Relaxed surfaces of GaAlCdSiAs4 (P-421m)

Miller indices refer to the conventional cell with roughly a = 5.8 Å, c = 11.1 Å. A slab's termination, or an adsorbate's site, needn't be the most stable one. Unless it was free, the lattice is the bulk crystal's, which may come from another functional.

A (110) slab (6 Al, 24 As, 6 Cd, 6 Ga and 6 Si atoms), relaxed in r2SCAN with the first 16 atoms held:
48
Lattice="8.1828 0 0 0 11.1604 0 0 0 24.7826" pbc="T T F"
As 2.046 1.379 11.31
As 6.137 6.945 11.281
Ga 0 0 11.455
Ga 4.091 0 11.455
Al 0 5.58 11.455
Al 4.091 5.58 11.455
As 6.137 1.379 11.601
As 2.046 6.945 11.63
Cd 2.046 2.817 13.501
Si 6.137 2.779 13.501
As 4.265 4.216 13.501
As 8.009 4.216 13.501
Cd 6.137 8.344 13.501
Si 2.046 8.381 13.501
As 0.145 9.781 13.501
As 3.946 9.781 13.501
As 6.137 1.428 6.824
As 2.046 6.994 6.796
As 2.046 1.565 7.366
As 6.137 7.144 7.368
Ga 4.22 0.384 7.822
Ga 8.054 0.384 7.822
Al 0.129 5.983 7.814
Al 3.962 5.983 7.814
Cd 6.137 2.645 9.232
Cd 2.046 8.178 9.225
Si 2.046 2.788 9.386
As 0.121 4.17 9.439
As 3.97 4.17 9.439
Si 6.137 8.379 9.379
As 4.193 9.732 9.446
As 8.082 9.732 9.446
As 2.046 6.924 15.346
As 6.137 1.348 15.365
Al 0.018 5.552 15.59
Al 4.073 5.552 15.59
Ga 4.105 11.131 15.578
Ga 8.169 11.131 15.578
As 2.046 1.355 15.752
As 6.137 6.916 15.784
Si 2.046 3.237 17.075
Si 6.137 8.813 17.086
Cd 6.137 3.177 17.201
Cd 2.046 8.744 17.208
As 0.202 4.398 17.757
As 3.889 4.398 17.757
As 4.288 9.981 17.757
As 7.986 9.981 17.757

A (102) slab (6 Al, 24 As, 6 Cd, 6 Ga and 6 Si atoms), relaxed in r2SCAN:
48
Lattice="5.7861 0 0 0 16.077 0 0 0 24.6363" pbc="T T F"
As 4.057 3.902 6.828
As 4.632 16.051 6.953
As 4.536 11.63 7.202
As 4.354 7.658 7.265
Cd 3.254 13.915 7.624
Al 3.259 1.761 7.733
Si 3.182 5.741 7.838
Ga 3.193 9.741 7.897
Cd 5.639 3.719 9.037
Si 5.679 11.771 9.235
Al 5.625 15.774 9.152
Ga 5.744 7.744 9.335
As 1.247 9.812 9.307
As 1.235 13.72 9.332
As 1.43 1.618 9.357
As 1.456 5.788 9.364
As 4.403 11.827 11.245
As 4.12 15.78 11.154
Si 2.787 1.654 11.304
As 4.17 3.58 11.284
Al 2.776 13.7 11.287
Ga 2.83 5.639 11.443
As 4.363 7.576 11.381
Cd 2.829 9.725 11.429
Ga 5.723 3.609 13.194
Cd 5.722 15.599 13.207
As 1.47 1.672 13.255
Si 5.68 7.593 13.332
Al 5.669 11.625 13.349
As 1.277 5.668 13.352
As 1.51 13.497 13.391
As 1.227 9.544 13.483
Ga 2.851 1.504 15.301
As 4.349 3.459 15.273
As 4.323 7.63 15.279
As 4.128 11.605 15.304
As 4.14 15.512 15.33
Si 2.786 13.553 15.401
Al 2.732 9.55 15.485
Cd 2.746 5.528 15.599
Ga 0.3 15.583 16.739
Si 0.289 3.506 16.798
Al 0.366 7.486 16.904
Cd 0.361 11.41 17.012
As 1.461 1.589 17.371
As 1.643 13.694 17.434
As 1.739 9.273 17.683
As 1.164 5.346 17.808

A (103) slab (8 Al, 32 As, 8 Cd, 8 Ga and 8 Si atoms), relaxed in r2SCAN:
64
Lattice="5.7861 0 0 0 20.6365 0 0 0 26.9152" pbc="T T F"
As 1.548 0.901 7.456
As 3.574 10.694 8.01
Si 0.849 19.391 8.04
As 1.846 4.828 8.193
As 4.272 15.041 8.207
Al 0.464 2.844 8.491
Ga 2.975 13.001 8.624
Cd 2.733 17.202 8.686
Cd 0.524 6.921 8.98
As 4.508 19.268 8.978
As 1.727 9.356 9.155
Al 3.028 0.563 9.4
Ga 5.517 10.784 9.657
As 4.263 2.655 9.822
As 0.949 12.913 9.91
Si 2.962 4.606 10.246
Si 5.456 14.861 10.252
As 4.291 6.541 10.717
As 1.156 16.653 10.744
Al 5.71 18.736 11.08
Ga 2.824 8.549 11.215
As 1.579 20.609 11.367
Cd 0.097 2.1 11.841
As 4.344 10.363 11.76
Cd 2.655 12.424 11.908
As 1.637 4.216 12.205
As 4.256 14.483 12.253
Ga 0.006 6.036 12.663
Al 2.696 16.324 12.652
As 4.097 18.375 12.902
As 1.328 8.075 13.109
Si 2.848 20.312 13.325
Si 5.741 9.962 13.59
As 4.221 1.562 13.806
As 1.204 11.899 14.013
Ga 2.899 3.602 14.252
Al 5.589 13.95 14.263
As 4.53 5.421 14.71
As 1.363 15.791 14.662
Cd 5.548 17.85 15.008
Cd 2.99 7.538 15.075
As 1.45 19.911 15.155
As 4.472 9.666 15.548
Ga 5.717 1.089 15.701
Al 2.816 11.538 15.835
As 1.398 3.097 16.198
As 4.049 13.621 16.172
Si 0.069 5.031 16.67
Si 2.563 15.413 16.663
As 3.842 17.362 17.005
As 1.37 6.982 17.094
Ga 2.624 19.49 17.258
Al 0.135 9.074 17.515
As 4.62 0.282 17.76
Cd 3.418 2.716 17.935
As 1.615 11.006 17.937
Cd 5.626 13.072 18.229
Ga 0.082 17.273 18.291
Al 3.357 6.794 18.424
As 4.739 4.81 18.723
As 1.379 15.233 18.709
Si 3.742 10.883 18.875
As 0.681 19.58 18.905
As 4.441 8.737 19.459
